Relaxed structures from a DFT study of F on Se's site at the intrinsic stacking fault on (111) in ZnSe (F-43m)

They can include metastable forms and reference structures, such as a clean host or a free molecule. Learned potentials proposed many of the starting structures, and made any amorphous part.

A guest at one site (FSe95Zn96, charge +1), relaxed in r2SCAN:
192
Lattice="12.0207 -6.9402 0 0 13.8803 0 0 0 26.1967" pbc="T T T"
Se 10.007 -3.466 2.434
Se 0 0 2.437
Se 4.007 0 2.442
Se 8.017 -0.003 2.443
Se 12.019 -0.001 2.438
Se 2.004 3.47 2.442
Se 6.022 3.477 2.434
Se 10.017 3.465 2.432
Se 4.006 6.944 2.443
Se 8.01 6.942 2.432
Se 2.002 10.399 2.434
Se 6.009 10.409 2.438
Zn 12.005 -4.618 3.217
Zn 6.015 -1.16 3.244
Zn 4.025 2.324 3.22
Zn 8.018 2.309 3.249
Zn 12.016 2.31 3.248
Zn 2.003 5.789 3.244
Zn 6.009 5.789 3.249
Zn 10.01 5.779 3.223
Zn 8.009 9.251 3.248
Zn 2.003 12.705 3.217
Zn 10.022 -1.156 3.256
Zn 4.009 9.257 3.256
Se 11.989 -4.611 5.709
Se 6.022 -1.164 5.708
Se 10.03 -1.165 5.72
Se 4.049 2.338 5.708
Se 8.02 2.309 5.711
Se 12.019 2.313 5.711
Se 2.003 5.798 5.708
Se 6.01 5.791 5.711
Se 9.995 5.771 5.688
Se 4.006 9.269 5.72
Se 8.012 9.253 5.711
Se 2.001 12.689 5.709
Zn 2.014 1.163 6.028
Zn 8.027 -2.317 6.535
Zn 6.042 1.131 6.532
Zn 10.02 1.149 6.534
Zn 7.996 4.617 6.533
Zn 11.976 4.624 6.5
Zn 4 4.667 6.532
Zn 2.007 8.11 6.535
Zn 6.005 8.103 6.534
Zn 9.992 8.06 6.5
Zn 4.039 -2.31 6.555
Zn 0.019 4.653 6.555
Se 9.99 -5.761 8.965
Se 8.013 -2.318 8.987
Se 3.953 -2.189 9.001
Se 10.032 1.107 8.987
Se 6.006 1.181 8.977
Se 0.081 4.518 9.001
Se 4.026 4.611 8.977
Se 8.037 4.641 8.985
Se 1.999 8.098 8.987
Se 5.974 8.135 8.987
Se 0.006 11.532 8.965
F 2.469 1.426 9.363
Zn 5.967 -3.41 9.813
Zn 10.027 -3.443 9.837
Zn 7.999 -0.008 9.816
Zn 3.963 0.159 9.839
Zn 2.119 3.353 9.839
Zn 10.008 3.413 9.813
Zn 6.042 3.489 9.811
Zn 0.03 6.873 9.813
Zn 3.993 6.931 9.816
Zn 7.96 6.961 9.813
Zn 2.032 10.405 9.837
Zn 11.596 6.695 9.994
Se 10.006 -3.472 12.279
Se 3.99 0.007 12.271
Se 8 -0.002 12.266
Se 12.016 -0.015 12.264
Se 2.001 3.452 12.271
Se 6.009 3.469 12.263
Se 10.01 3.46 12.265
Se 3.998 6.93 12.266
Se 8.001 6.939 12.265
Se 12.013 6.936 12.318
Se 1.996 10.402 12.278
Se 5.994 10.414 12.264
Zn 7.996 -2.311 13.103
Zn 12.013 -2.32 13.104
Zn 10.01 1.142 13.098
Zn 2.031 1.173 13.131
Zn 6.005 1.162 13.104
Zn 4.009 4.62 13.104
Zn 8.007 4.623 13.102
Zn 12.01 4.593 13.126
Zn 1.996 8.081 13.103
Zn 5.994 8.098 13.098
Zn 9.983 8.105 13.126
Zn 3.997 11.564 13.104
Se 10.009 1.149 15.548
Se 5.999 8.094 15.548
Se 8.005 -2.318 15.552
Se 12.016 -2.32 15.552
Se 1.988 1.148 15.567
Se 6.001 1.153 15.552
Se 3.999 4.62 15.552
Se 8.007 4.623 15.551
Se 12.01 4.617 15.566
Se 1.995 8.091 15.552
Se 10.003 8.093 15.566
Se 3.998 11.566 15.552
Zn 10.009 -3.469 16.38
Zn 4.001 -0.004 16.383
Zn 8.005 -0.005 16.375
Zn 12.013 -0.006 16.376
Zn 1.997 3.467 16.383
Zn 6.003 3.466 16.377
Zn 10.003 3.458 16.381
Zn 3.999 6.935 16.376
Zn 7.997 6.934 16.381
Zn 12.004 6.931 16.388
Zn 2 10.403 16.38
Zn 6.002 10.406 16.376
Se 10.011 -3.473 18.826
Se 4.001 -0.003 18.828
Se 8.007 -0.004 18.823
Se 12.014 -0.004 18.824
Se 1.997 3.466 18.828
Se 6.004 3.466 18.824
Se 10.009 3.464 18.827
Se 4 6.936 18.823
Se 8.005 6.936 18.827
Se 12.012 6.936 18.831
Se 1.998 10.406 18.826
Se 6.003 10.407 18.824
Zn 12.014 -4.629 19.644
Zn 6.005 -1.161 19.642
Zn 10.01 -1.159 19.642
Zn 4.002 2.311 19.645
Zn 8.006 2.308 19.643
Zn 12.014 2.309 19.642
Zn 1.997 5.781 19.642
Zn 6.002 5.779 19.643
Zn 10.007 5.778 19.643
Zn 4.001 9.249 19.642
Zn 8.006 9.25 19.642
Zn 1.998 12.719 19.644
Se 12.016 -4.629 22.096
Se 6.006 -1.159 22.095
Se 10.013 -1.16 22.095
Se 4.003 2.311 22.098
Se 8.008 2.31 22.095
Se 12.016 2.31 22.094
Se 1.999 5.781 22.095
Se 6.004 5.781 22.096
Se 10.012 5.78 22.095
Se 4.002 9.251 22.095
Se 8.009 9.251 22.094
Se 1.999 12.721 22.096
Zn 8.009 -2.316 22.906
Zn 12.016 -2.316 22.907
Zn 2 1.154 22.907
Zn 6.006 1.153 22.909
Zn 10.012 1.153 22.906
Zn 4.002 4.625 22.909
Zn 8.008 4.624 22.905
Zn 12.016 4.624 22.906
Zn 1.999 8.094 22.906
Zn 6.005 8.094 22.906
Zn 10.012 8.094 22.906
Zn 4.003 11.564 22.907
Se 8.009 -2.314 25.364
Se 12.018 -2.315 25.366
Se 2.002 1.156 25.366
Se 6.009 1.154 25.368
Se 10.014 1.153 25.363
Se 4.004 4.627 25.368
Se 8.012 4.626 25.362
Se 12.018 4.625 25.364
Se 2 8.094 25.364
Se 6.006 8.096 25.363
Se 10.014 8.095 25.364
Se 4.004 11.566 25.366
Zn 10.013 -3.471 26.167
Zn 4.005 -0.002 26.172
Zn 8.013 -0.002 26.177
Zn 12.017 -0.001 26.173
Zn 2.001 3.469 26.172
Zn 6.01 3.47 26.167
Zn 10.014 3.466 26.168
Zn 4.005 6.941 26.177
Zn 8.009 6.94 26.168
Zn 12.019 6.939 26.167
Zn 2.001 10.407 26.167
Zn 6.008 10.408 26.173

A guest at one site (FSe95Zn96, charge +1), relaxed in r2SCAN:
192
Lattice="12.0207 -6.9402 0 0 13.8803 0 0 0 26.1967" pbc="T T T"
Zn 2.004 10.437 0.005
Se 6.011 -3.454 2.435
Se 10.025 -3.453 2.444
Se 8.012 0.019 2.431
Se 2.004 3.491 2.446
Se 6.003 3.487 2.444
Se 10.017 3.486 2.435
Se 0.002 6.966 2.438
Se 4.005 6.966 2.438
Se 8.016 6.959 2.431
Se 0.003 0.02 2.456
Se 4.004 0.02 2.456
Se 2.004 10.465 2.474
Zn 8.016 -4.608 3.239
Zn 6.014 -1.141 3.236
Zn 10.017 -1.134 3.234
Zn 8.012 2.332 3.239
Zn 2.004 5.808 3.247
Zn 6.011 5.806 3.234
Zn 10.014 5.799 3.236
Zn 0.004 9.279 3.246
Zn 4.004 9.279 3.246
Zn 2.004 -1.1 3.319
Zn 0.008 2.331 3.26
Zn 3.999 2.331 3.26
Se 8.014 -4.607 5.704
Se 12.015 -4.594 5.733
Se 6.017 -1.147 5.702
Se 10.007 -1.122 5.695
Se 4.014 2.346 5.733
Se 8.014 2.334 5.704
Se 2.004 5.807 5.709
Se 6.021 5.818 5.695
Se 10.011 5.793 5.702
Se 0.006 9.287 5.71
Se 4.001 9.287 5.71
Se 2.004 -1.039 5.815
Zn 10.012 -5.778 6.48
Zn 4.004 -2.277 6.493
Zn 8.024 -2.298 6.517
Zn 12.001 -2.27 6.501
Zn 6.016 1.162 6.48
Zn 10.021 1.185 6.511
Zn 8.004 4.642 6.517
Zn 4.027 4.67 6.501
Zn 2.004 8.118 6.515
Zn 6.007 8.125 6.511
Zn 0.004 11.604 6.493
Zn 2.004 1.305 6.637
F 2.004 1.684 8.619
Se 9.983 -5.759 8.956
Se 8.005 -2.319 8.978
Se 12.009 -2.33 8.955
Se 10.038 1.139 8.971
Se 6.045 1.182 8.956
Se 4.019 4.61 8.955
Se 8.023 4.622 8.978
Se 2.004 8.097 8.977
Se 5.99 8.079 8.971
Se 0.012 11.533 8.971
Se 3.996 11.533 8.97
Zn 2.004 3.418 9.637
Zn 10.01 -3.448 9.827
Zn 8.05 -0.008 9.807
Zn 10.004 3.432 9.814
Zn 6.018 3.493 9.827
Zn 0.02 6.92 9.81
Zn 3.987 6.919 9.81
Zn 7.978 6.932 9.807
Zn 6.024 10.372 9.814
Zn 2.004 10.379 9.864
Zn 4.432 -0.234 9.969
Zn 11.596 6.706 9.969
Se 2.004 3.416 12.128
Se 10.014 -3.486 12.268
Se 4.016 -0.024 12.301
Se 8.017 -0.018 12.26
Se 10.015 3.448 12.267
Se 6.014 3.454 12.268
Se 0.005 6.914 12.26
Se 4.002 6.914 12.26
Se 8.011 6.922 12.26
Se 12.012 6.917 12.301
Se 2.004 10.39 12.295
Se 6.013 10.388 12.267
Zn 8.012 -2.327 13.107
Zn 10.025 1.13 13.102
Zn 2.004 1.182 13.082
Zn 6.04 1.154 13.12
Zn 0.024 4.589 13.059
Zn 3.983 4.589 13.059
Zn 8.016 4.613 13.107
Zn 12.012 4.58 13.131
Zn 2.004 8.063 13.106
Zn 6.003 8.07 13.102
Zn 9.988 8.094 13.12
Zn 4.016 11.52 13.131
Se 2.004 1.141 15.525
Se 0.011 4.605 15.516
Se 3.996 4.605 15.516
Se 8.015 -2.327 15.553
Se 6.014 1.144 15.559
Se 10.02 1.139 15.55
Se 8.013 4.613 15.553
Se 12.018 4.609 15.568
Se 2.004 8.081 15.552
Se 6.008 8.079 15.55
Se 10.014 8.085 15.559
Se 4.009 11.55 15.568
Zn 10.027 -3.475 16.369
Zn 4.008 -0.012 16.377
Zn 8.019 -0.015 16.383
Zn 2.004 3.456 16.371
Zn 6.001 3.465 16.369
Zn 10.011 3.45 16.385
Zn 0.003 6.915 16.368
Zn 4.004 6.915 16.368
Zn 8.009 6.925 16.383
Zn 2.004 10.39 16.388
Zn 6.017 10.39 16.385
Zn 0 13.869 16.377
Se 10.021 -3.473 18.817
Se 4.004 -0.004 18.821
Se 8.013 -0.006 18.827
Se 2.004 3.464 18.816
Se 6.006 3.467 18.817
Se 10.016 3.462 18.829
Se 0 6.93 18.816
Se 4.007 6.93 18.816
Se 8.015 6.934 18.827
Se 2.004 10.402 18.83
Se 6.012 10.402 18.829
Se 0.003 13.877 18.821
Zn 8.02 -4.631 19.643
Zn 6.008 -1.162 19.645
Zn 10.018 -1.162 19.644
Zn 0.001 2.311 19.643
Zn 4.006 2.311 19.643
Zn 8.008 2.31 19.643
Zn 2.004 5.778 19.643
Zn 6.009 5.778 19.644
Zn 10.02 5.778 19.645
Zn -0.001 9.243 19.644
Zn 4.008 9.243 19.644
Zn 2.004 12.718 19.646
Se 8.018 -4.624 22.094
Se 2.004 -1.153 22.097
Se 6.009 -1.154 22.096
Se 10.018 -1.154 22.094
Se 0.002 2.318 22.094
Se 4.005 2.318 22.094
Se 8.01 2.316 22.094
Se 2.004 5.791 22.095
Se 6.01 5.786 22.094
Se 10.019 5.786 22.096
Se 0 9.256 22.095
Se 4.007 9.256 22.095
Zn 10.021 -5.78 22.912
Zn 4.006 -2.31 22.914
Zn 8.015 -2.31 22.909
Zn 2.004 1.161 22.913
Zn 6.007 1.16 22.912
Zn 10.016 1.161 22.907
Zn 0.002 4.632 22.911
Zn 4.006 4.632 22.911
Zn 8.013 4.63 22.909
Zn 2.004 8.105 22.918
Zn 6.012 8.101 22.907
Zn 0.001 11.57 22.914
Se 10.023 -5.773 25.368
Se 4.007 -2.3 25.371
Se 8.017 -2.304 25.365
Se 2.004 1.169 25.37
Se 6.005 1.167 25.368
Se 10.017 1.168 25.362
Se 0.002 4.641 25.367
Se 4.005 4.641 25.367
Se 8.011 4.636 25.365
Se 2.004 8.122 25.376
Se 6.011 8.108 25.362
Se 0.001 11.58 25.371
Zn 6.012 -3.459 26.172
Zn 10.022 -3.459 26.179
Zn 0.005 0.012 26.187
Zn 4.003 0.012 26.187
Zn 8.012 0.012 26.169
Zn 2.004 3.483 26.18
Zn 6.006 3.481 26.179
Zn 10.016 3.481 26.172
Zn 0.002 6.957 26.175
Zn 4.006 6.957 26.175
Zn 8.016 6.952 26.169

A guest at one site (FSe95Zn96, charge +1), relaxed in r2SCAN:
192
Lattice="12.0207 -6.9402 0 0 13.8803 0 0 0 26.1967" pbc="T T T"
Se 12.015 -6.937 2.443
Se 10 -3.46 2.434
Se 4.002 0.003 2.437
Se 8.013 0.005 2.433
Se 12.016 0.008 2.443
Se 1.998 3.474 2.443
Se 6.015 3.478 2.434
Se 10.014 3.473 2.439
Se 4.003 6.943 2.439
Se 8.005 6.941 2.443
Se 2 10.403 2.434
Se 6.005 10.409 2.433
Zn 11.997 -4.613 3.22
Zn 6.012 -1.157 3.223
Zn 10.014 -1.148 3.25
Zn 4.018 2.325 3.218
Zn 8.013 2.314 3.248
Zn 1.999 5.793 3.245
Zn 10.007 5.783 3.245
Zn 4.006 9.254 3.248
Zn 8.004 9.253 3.25
Zn 1.999 12.709 3.218
Zn 12.013 2.32 3.257
Zn 6.001 5.787 3.257
Se 11.974 -4.599 5.708
Se 6.027 -1.166 5.689
Se 10.012 -1.146 5.712
Se 4.033 2.332 5.709
Se 8.01 2.316 5.711
Se 12.016 2.333 5.72
Se 1.999 5.801 5.708
Se 5.991 5.778 5.72
Se 10 5.779 5.708
Se 4.003 9.256 5.711
Se 8.002 9.253 5.712
Se 2 12.692 5.71
Zn 1.988 1.166 6.029
Zn 4.046 -2.313 6.5
Zn 8.026 -2.32 6.533
Zn 6.03 1.123 6.5
Zn 10.017 1.166 6.534
Zn 7.995 4.627 6.535
Zn 0.001 4.67 6.532
Zn 1.994 8.113 6.535
Zn 6.003 8.093 6.534
Zn 9.981 8.075 6.532
Zn 11.983 4.634 6.555
Zn 3.982 4.656 6.555
Se 10.016 -5.756 8.977
Se 7.985 -2.296 8.985
Se 11.996 -2.325 8.977
Se 6.032 1.183 8.965
Se 10.048 1.198 8.987
Se 3.92 4.521 9.001
Se 8.01 4.625 8.987
Se 5.99 8.05 8.987
Se 2.003 8.102 8.987
Se 3.996 11.536 8.965
Se 0.048 11.695 9.001
F 1.532 1.429 9.363
Zn 9.98 -3.448 9.81
Zn 8.062 0.024 9.813
Zn 0.038 0.163 9.84
Zn 1.882 3.356 9.84
Zn 5.995 3.501 9.837
Zn 10.056 3.533 9.813
Zn 0.009 6.935 9.816
Zn 3.972 6.876 9.813
Zn 8.023 6.935 9.816
Zn 1.97 10.409 9.837
Zn 6.014 10.357 9.813
Zn 4.425 -0.241 9.994
Se 10.013 -3.468 12.263
Se 0.011 0.011 12.272
Se 4.009 -0.001 12.318
Se 8.021 0.002 12.265
Se 2 3.455 12.272
Se 6.016 3.471 12.279
Se 10.028 3.477 12.264
Se 0.003 6.933 12.267
Se 4.006 6.928 12.264
Se 8.022 6.941 12.267
Se 2.006 10.405 12.279
Se 6.012 10.403 12.265
Zn 10.017 -5.775 13.104
Zn 8.015 -2.314 13.102
Zn 12.013 -2.317 13.104
Zn 1.971 1.176 13.131
Zn 6.039 1.167 13.126
Zn 10.028 1.161 13.098
Zn 4.009 4.623 13.104
Zn 8.026 4.632 13.103
Zn 2.005 8.084 13.103
Zn 6.012 8.086 13.098
Zn 4.012 11.537 13.126
Zn 0.004 11.567 13.104
Se 10.023 1.157 15.548
Se 6.013 8.092 15.548
Se 10.022 -5.784 15.553
Se 8.016 -2.314 15.551
Se 2.014 1.151 15.568
Se 6.019 1.156 15.566
Se 0.003 4.623 15.553
Se 4.007 4.623 15.552
Se 8.018 4.626 15.552
Se 2.007 8.094 15.552
Se 0.003 11.569 15.552
Se 4.012 11.56 15.566
Zn 10.019 -3.471 16.377
Zn 0.001 -0.001 16.383
Zn 4.019 -0.007 16.388
Zn 8.026 -0.003 16.38
Zn 2.005 3.471 16.383
Zn 6.013 3.474 16.38
Zn 10.021 3.469 16.376
Zn 0.003 6.938 16.376
Zn 4.009 6.938 16.376
Zn 8.017 6.939 16.376
Zn 2.001 10.406 16.38
Zn 6.019 10.402 16.38
Se 6.013 -3.473 18.827
Se 10.018 -3.471 18.825
Se 0.001 0 18.829
Se 4.01 -0.001 18.831
Se 8.018 -0.001 18.827
Se 2.004 3.469 18.829
Se 6.012 3.471 18.826
Se 10.019 3.47 18.824
Se 0.002 6.94 18.823
Se 4.008 6.939 18.824
Se 8.015 6.939 18.823
Se 2.004 10.409 18.826
Zn 8.017 -4.629 19.643
Zn 2.004 -1.158 19.644
Zn 6.015 -1.159 19.643
Zn 10.021 -1.158 19.643
Zn 0 2.314 19.645
Zn 4.009 2.314 19.644
Zn 8.016 2.313 19.642
Zn 2.005 5.784 19.642
Zn 6.012 5.784 19.643
Zn 10.017 5.782 19.642
Zn 0 9.252 19.643
Zn 4.008 9.252 19.642
Se 8.014 -4.627 22.096
Se 12.019 -4.626 22.098
Se 2.003 -1.156 22.096
Se 6.01 -1.157 22.095
Se 10.018 -1.156 22.096
Se 4.006 2.314 22.096
Se 8.014 2.314 22.095
Se 2.003 5.784 22.095
Se 6.01 5.784 22.095
Se 10.017 5.784 22.095
Se 0 9.254 22.095
Se 4.006 9.254 22.095
Zn 10.016 -5.784 22.91
Zn 4.007 -2.313 22.906
Zn 8.014 -2.313 22.905
Zn 2.002 1.158 22.907
Zn 6.01 1.157 22.906
Zn 10.017 1.158 22.906
Zn 0 4.628 22.91
Zn 4.006 4.628 22.908
Zn 8.013 4.628 22.907
Zn 2.003 8.097 22.907
Zn 6.01 8.097 22.906
Zn -0.001 11.568 22.908
Se 4.004 -2.312 25.364
Se 8.01 -2.311 25.362
Se 12.018 -2.31 25.368
Se 2 1.159 25.366
Se 6.008 1.158 25.364
Se 10.016 1.159 25.363
Se 4.004 4.629 25.366
Se 8.013 4.629 25.364
Se 12.018 4.629 25.366
Se 2.001 8.097 25.364
Se 6.008 8.097 25.363
Se 10.013 8.098 25.368
Zn 12.017 -6.938 26.173
Zn 10.012 -3.467 26.168
Zn 4.004 0.002 26.168
Zn 8.013 0.003 26.169
Zn 12.018 0.004 26.177
Zn 2 3.473 26.173
Zn 6.009 3.473 26.167
Zn 10.015 3.471 26.174
Zn 4.005 6.942 26.174
Zn 8.009 6.941 26.177
Zn 2.001 10.41 26.167
Zn 6.008 10.41 26.169

A guest at one site (FSe95Zn96, charge +1), relaxed in r2SCAN:
192
Lattice="12.0207 -6.9402 0 0 13.8803 0 0 0 26.1967" pbc="T T T"
Zn 0.097 0.057 0.068
F 0.441 0.257 2.281
Se 10.062 -3.56 2.438
Se 8.016 -0.05 2.439
Se 4.007 0.031 2.416
Se 12.009 -0.004 2.438
Se 10.008 3.42 2.429
Se 2.029 3.456 2.417
Se 6.023 3.479 2.441
Se 3.964 6.969 2.439
Se 7.965 6.959 2.429
Se 6 10.403 2.438
Se 1.947 10.496 2.438
Zn 1.973 -1.04 3.18
Zn 0.085 2.228 3.179
Zn 8.006 -4.605 3.287
Zn 5.991 -1.171 3.265
Zn 10.033 -1.212 3.262
Zn 7.987 2.249 3.269
Zn 4.032 2.329 3.27
Zn 1.98 5.775 3.265
Zn 5.941 5.794 3.269
Zn 0.014 9.237 3.287
Zn 3.966 9.296 3.262
Zn 9.54 5.509 3.45
Se 12.008 -4.699 5.629
Se 1.933 12.75 5.63
Se 5.978 -1.16 5.709
Se 9.997 -1.187 5.706
Se 3.993 2.306 5.714
Se 7.997 2.296 5.716
Se 12.002 2.287 5.721
Se 1.983 5.759 5.709
Se 5.986 5.779 5.716
Se 3.97 9.253 5.706
Se 7.981 9.252 5.721
Se 9.994 5.771 5.759
Zn 9.985 -5.761 6.534
Zn 12.002 -2.363 6.495
Zn 7.981 -2.313 6.545
Zn 5.989 1.147 6.547
Zn 9.995 1.126 6.541
Zn 1.991 1.151 6.541
Zn 3.987 4.615 6.547
Zn 1.987 8.07 6.545
Zn 5.972 8.095 6.541
Zn 0.002 11.529 6.534
Zn 3.954 11.577 6.495
Zn 7.961 4.597 6.574
Se 7.992 -2.319 8.986
Se 12.003 -2.343 8.95
Se 1.986 1.148 8.977
Se 5.993 1.148 8.99
Se 10.002 1.14 8.984
Se 3.99 4.618 8.99
Se 7.994 4.616 9.003
Se 12.006 4.62 8.974
Se 1.987 8.082 8.986
Se 5.988 8.093 8.984
Se 10.003 8.089 8.974
Se 3.971 11.568 8.95
Zn 9.999 -3.477 9.81
Zn 3.989 -0.011 9.812
Zn 7.996 -0.008 9.82
Zn 12.005 -0.028 9.799
Zn 1.984 3.462 9.812
Zn 5.987 3.457 9.827
Zn 10.007 3.454 9.812
Zn 3.991 6.931 9.82
Zn 7.994 6.941 9.812
Zn 12.006 6.933 9.811
Zn 1.988 10.399 9.81
Zn 5.977 10.413 9.8
Se 10.006 -3.475 12.263
Se 3.994 -0.007 12.265
Se 8.003 -0.005 12.271
Se 12.01 -0.012 12.256
Se 1.99 3.464 12.265
Se 5.999 3.464 12.276
Se 10.009 3.464 12.265
Se 3.997 6.935 12.271
Se 8.004 6.937 12.265
Se 12.009 6.935 12.263
Se 1.993 10.405 12.263
Se 5.994 10.408 12.256
Zn 8 -2.321 13.091
Zn 12.009 -2.319 13.099
Zn 5.997 1.149 13.097
Zn 10.011 1.15 13.093
Zn 1.992 1.151 13.094
Zn 3.993 4.621 13.097
Zn 8.006 4.623 13.095
Zn 12.012 4.622 13.094
Zn 1.99 8.09 13.09
Zn 6 8.097 13.093
Zn 10.008 8.093 13.094
Zn 3.995 11.561 13.099
Se 8.011 -2.317 15.549
Se 1.998 8.097 15.549
Se 10.016 -5.784 15.552
Se 12.016 -2.311 15.556
Se 2 1.156 15.552
Se 6.005 1.153 15.553
Se 10.015 1.158 15.551
Se 4 4.625 15.553
Se 8.011 4.626 15.553
Se 12.019 4.627 15.552
Se 6.009 8.096 15.551
Se 4.006 11.563 15.556
Zn 10.014 -3.471 16.372
Zn 4.002 -0.003 16.373
Zn 8.012 -0.002 16.364
Zn 12.017 0.004 16.375
Zn 1.998 3.469 16.373
Zn 6.006 3.468 16.367
Zn 10.016 3.471 16.372
Zn 4.003 6.941 16.364
Zn 8.013 6.94 16.372
Zn 12.018 6.94 16.372
Zn 2 10.409 16.372
Zn 6.012 10.407 16.375
Se 6.024 -3.474 18.834
Se 10.022 -3.466 18.831
Se 0.004 0.003 18.831
Se 4.009 0 18.831
Se 8.017 0.002 18.82
Se 2.004 3.473 18.831
Se 6.01 3.471 18.824
Se 10.023 3.477 18.83
Se 4.01 6.944 18.82
Se 8.022 6.943 18.83
Se 0.003 6.955 18.834
Se 2.009 10.414 18.831
Zn 2.006 -1.155 19.645
Zn 6.017 -1.157 19.634
Zn 10.022 -1.15 19.635
Zn 0.002 2.315 19.645
Zn 4.008 2.315 19.64
Zn 8.017 2.316 19.628
Zn 2.006 5.79 19.634
Zn 6.014 5.787 19.628
Zn 10.025 5.789 19.647
Zn 4.015 9.256 19.635
Zn 8.029 -4.629 19.656
Zn 0.005 9.269 19.656
Se 8.048 -4.633 22.126
Se 2.013 -1.151 22.112
Se 6.025 -1.155 22.095
Se 10.028 -1.145 22.096
Se 0.009 2.32 22.112
Se 4.013 2.318 22.104
Se 8.024 2.318 22.088
Se 2.011 5.797 22.095
Se 6.019 5.791 22.088
Se 10.03 5.792 22.116
Se 0.01 9.287 22.126
Se 4.022 9.258 22.096
Zn 4.023 -2.311 22.904
Zn 8.03 -2.31 22.905
Zn 2.009 1.161 22.911
Zn 6.024 1.161 22.895
Zn 10.028 1.168 22.903
Zn 0.01 4.641 22.904
Zn 4.016 4.638 22.895
Zn 8.017 4.63 22.89
Zn 2.014 8.11 22.905
Zn 6.025 8.102 22.903
Zn 10.052 -5.79 22.956
Zn 0.011 11.602 22.956
Se 4.022 -2.31 25.366
Se 8.032 -2.31 25.368
Se 2.046 1.182 25.39
Se 6.04 1.165 25.358
Se 10.033 1.173 25.367
Se 0.009 4.639 25.366
Se 4.028 4.65 25.358
Se 8.013 4.627 25.355
Se 2.014 8.113 25.368
Se 6.031 8.104 25.367
Se 10.076 -5.801 25.455
Se 0.013 11.628 25.455
Zn 6.027 -3.463 26.176
Zn 10.029 -3.457 26.18
Zn 4.053 0.003 26.159
Zn 8.035 0.004 26.178
Zn 2.028 3.51 26.16
Zn 6.011 3.471 26.179
Zn 10.011 3.487 26.154
Zn 8.025 6.928 26.154
Zn 0.013 6.952 26.176
Zn 4.02 6.958 26.178
Zn 2.02 10.415 26.18
